Relaxed surfaces of Zn4TeSe3 (P-43m)

Miller indices refer to the conventional cell with roughly a = 5.9 Å. A slab's termination, or an adsorbate's site, needn't be the most stable one. Unless it was free, the lattice is the bulk crystal's, which may come from another functional.

A (210) slab (24 Se, 8 Te and 32 Zn atoms), relaxed in r2SCAN+rVV10:
64
Lattice="11.5081 0 0 0 12.8665 0 0 0 24.5532" pbc="T T F"
Se 11.334 3.631 6.924
Se 2.831 10.254 6.908
Te 5.964 7.782 8.029
Te 0.117 7.718 8.076
Zn 1.95 12.005 8.082
Se 8.76 1.312 8.229
Zn 10.542 5.393 8.163
Se 2.973 1.271 8.294
Zn 1.255 2.922 8.601
Zn 4.164 6.311 8.735
Zn 4.09 9.587 8.728
Zn 7.02 12.843 8.821
Zn 7.739 3.072 9.469
Zn 10.438 9.43 9.481
Se 11.502 11.596 9.649
Se 2.616 5.047 9.817
Se 8.669 5.226 9.78
Se 5.52 11.473 9.833
Zn 4.047 0.61 10.323
Zn 10.022 0.591 10.295
Zn 1.303 7.126 10.334
Zn 7.115 7.11 10.288
Te 11.502 2.617 10.931
Se 2.853 8.991 10.891
Te 5.694 2.589 10.967
Se 8.575 9.024 10.957
Zn 1.45 10.934 11.531
Zn 7.172 10.974 11.621
Zn 4.153 4.615 11.668
Zn 9.983 4.568 11.768
Se 8.567 0.024 12.209
Se 5.712 6.421 12.218
Se 11.466 6.446 12.335
Se 2.812 12.843 12.344
Zn 4.229 8.299 12.786
Zn 1.418 1.892 12.932
Zn 9.907 8.252 12.885
Zn 7.204 1.933 13.022
Se 2.821 3.842 13.596
Te 5.748 10.249 13.622
Te 11.448 10.278 13.586
Se 8.607 3.875 13.662
Zn 7.057 5.74 14.22
Zn 9.801 12.257 14.23
Zn 1.361 5.757 14.265
Zn 4.268 12.275 14.258
Se 11.275 1.393 14.72
Se 8.37 7.82 14.737
Se 2.914 7.641 14.774
Se 5.748 1.27 14.904
Zn 4.684 3.437 15.072
Zn 1.985 9.794 15.084
Zn 1.266 0.023 15.732
Zn 9.844 3.28 15.825
Zn 9.918 6.556 15.818
Zn 7.009 9.945 15.952
Se 3.006 11.554 16.324
Se 8.727 11.596 16.259
Zn 4.788 7.473 16.39
Zn 7.704 0.861 16.471
Te 0.21 5.084 16.524
Te 5.871 5.148 16.477
Se 8.585 2.613 17.645
Se 5.58 9.236 17.63

A (100) slab (9 Se, 3 Te and 12 Zn atoms), relaxed in r2SCAN+rVV10 with the first 14 atoms held:
24
Lattice="5.7541 0 0 0 5.7541 0 0 0 31.5222" pbc="T T F"
Te 0 0 11.393
Se 2.877 2.877 11.393
Zn 1.491 1.491 12.884
Zn 4.263 4.263 12.884
Se 2.877 0 14.27
Se 0 2.877 14.27
Zn 4.263 1.491 15.657
Zn 1.491 4.263 15.657
Te 0 0 17.148
Se 2.877 2.877 17.148
Zn 1.491 1.491 18.638
Zn 4.263 4.263 18.638
Se 2.877 0 20.025
Se 0 2.877 20.025
Se 2.719 0.14 8.441
Se 0.14 2.719 8.441
Zn 4.38 4.38 8.353
Zn 4.245 1.496 9.88
Zn 1.496 4.245 9.88
Zn 4.32 1.435 21.427
Zn 1.435 4.32 21.427
Se 3.079 3.079 22.807
Zn 1.507 1.507 23.1
Te 5.55 5.55 23.141

A (331) slab (24 Se, 8 Te and 32 Zn atoms), relaxed in r2SCAN+rVV10 with the first 27 atoms held:
64
Lattice="8.1375 0 0 4.0687 17.7352 0 0 0 23.8903" pbc="T T F"
Zn 2.108 2.283 9.818
Zn 6.029 2.283 9.818
Zn 4.069 11.235 9.914
Se 4.069 3.734 10.16
Te 8.137 3.734 10.16
Se 6.103 12.601 10.16
Se 10.172 12.601 10.16
Zn 2.108 7.883 11.138
Zn 6.029 7.883 11.138
Zn 8.137 16.869 11.09
Zn 4.069 16.836 11.234
Se 2.034 0.467 11.48
Se 6.103 0.467 11.48
Se 4.069 9.334 11.48
Te 8.137 9.334 11.48
Zn 4.069 4.735 12.41
Zn 6.029 13.484 12.458
Zn 10.245 13.484 12.458
Zn 8.137 4.701 12.554
Se 2.034 6.067 12.8
Se 6.103 6.067 12.8
Se 4.069 14.935 12.8
Te 8.137 14.935 12.8
Zn 4.069 10.335 13.73
Zn 1.961 1.349 13.778
Zn 6.177 1.349 13.778
Zn 8.137 10.302 13.874
Te 4.069 10.657 7.269
Se 2.1 1.692 7.41
Se 6.038 1.692 7.41
Se 8.137 10.481 7.381
Zn 4.069 0.416 7.716
Zn 8.137 0.644 7.694
Zn 6.136 9.293 7.754
Zn 10.139 9.293 7.754
Te 4.069 15.951 8.547
Se 2.08 7.067 8.685
Se 6.058 7.067 8.685
Se 8.137 15.942 8.684
Zn 4.069 5.763 9.007
Zn 8.137 5.951 9.014
Zn 6.172 14.67 9.111
Zn 10.102 14.67 9.111
Zn 8.137 11.243 9.725
Se 8.137 2.799 14.036
Se 6.1 11.676 14.011
Se 10.175 11.676 14.011
Te 4.069 2.81 14.093
Zn 1.979 7.197 15.211
Zn 6.159 7.197 15.211
Zn 4.069 16.057 15.252
Zn 8.137 16.149 15.293
Se 8.137 8.539 15.468
Se 6.067 17.396 15.454
Se 10.208 17.396 15.454
Te 4.069 8.641 15.65
Zn 8.137 4.311 15.941
Zn 6.152 13.181 15.918
Zn 10.123 13.181 15.918
Zn 4.069 4.504 16.065
Se 8.137 14.149 16.735
Se 1.971 5.31 16.79
Se 6.166 5.31 16.79
Te 4.069 14.095 17.024

A (110) slab (18 Se, 6 Te and 24 Zn atoms), relaxed in r2SCAN+rVV10:
48
Lattice="8.1375 0 0 0 11.5081 0 0 0 26.6135" pbc="T T F"
Se 2.099 8.576 7.106
Se 6.038 8.576 7.106
Zn 0 9.468 7.655
Zn 4.069 9.691 7.757
Te 0 5.579 8.901
Te 0 0.183 9.048
Se 4.069 5.723 9.058
Zn 2.088 7.102 9.117
Zn 6.05 7.102 9.117
Se 4.069 0.093 9.285
Zn 2.111 1.315 9.898
Zn 6.027 1.315 9.898
Zn 4.069 4.506 11.079
Se 1.994 8.688 11.149
Se 6.144 8.688 11.149
Zn 0 4.524 11.207
Zn 4.069 9.981 11.29
Zn 0 10.131 11.31
Se 2.036 3.077 11.429
Se 6.102 3.077 11.429
Zn 1.946 7.371 13.194
Zn 6.191 7.371 13.194
Se 0 0.106 13.301
Te 4.069 0.109 13.311
Se 0 5.86 13.313
Te 4.069 5.863 13.302
Zn 1.946 1.617 13.419
Zn 6.191 1.617 13.419
Se 2.036 8.831 15.185
Se 6.102 8.831 15.185
Zn 4.069 4.227 15.323
Zn 0 4.377 15.303
Zn 0 10.278 15.407
Se 1.994 2.934 15.465
Se 6.144 2.934 15.465
Zn 4.069 10.26 15.535
Zn 2.111 7.069 16.715
Zn 6.027 7.069 16.715
Se 4.069 5.847 17.329
Zn 2.088 1.348 17.496
Zn 6.05 1.348 17.496
Te 0 5.937 17.565
Se 4.069 11.477 17.556
Te 0 11.333 17.712
Zn 4.069 3.937 18.857
Zn 0 3.714 18.958
Se 2.099 2.822 19.508
Se 6.038 2.822 19.508
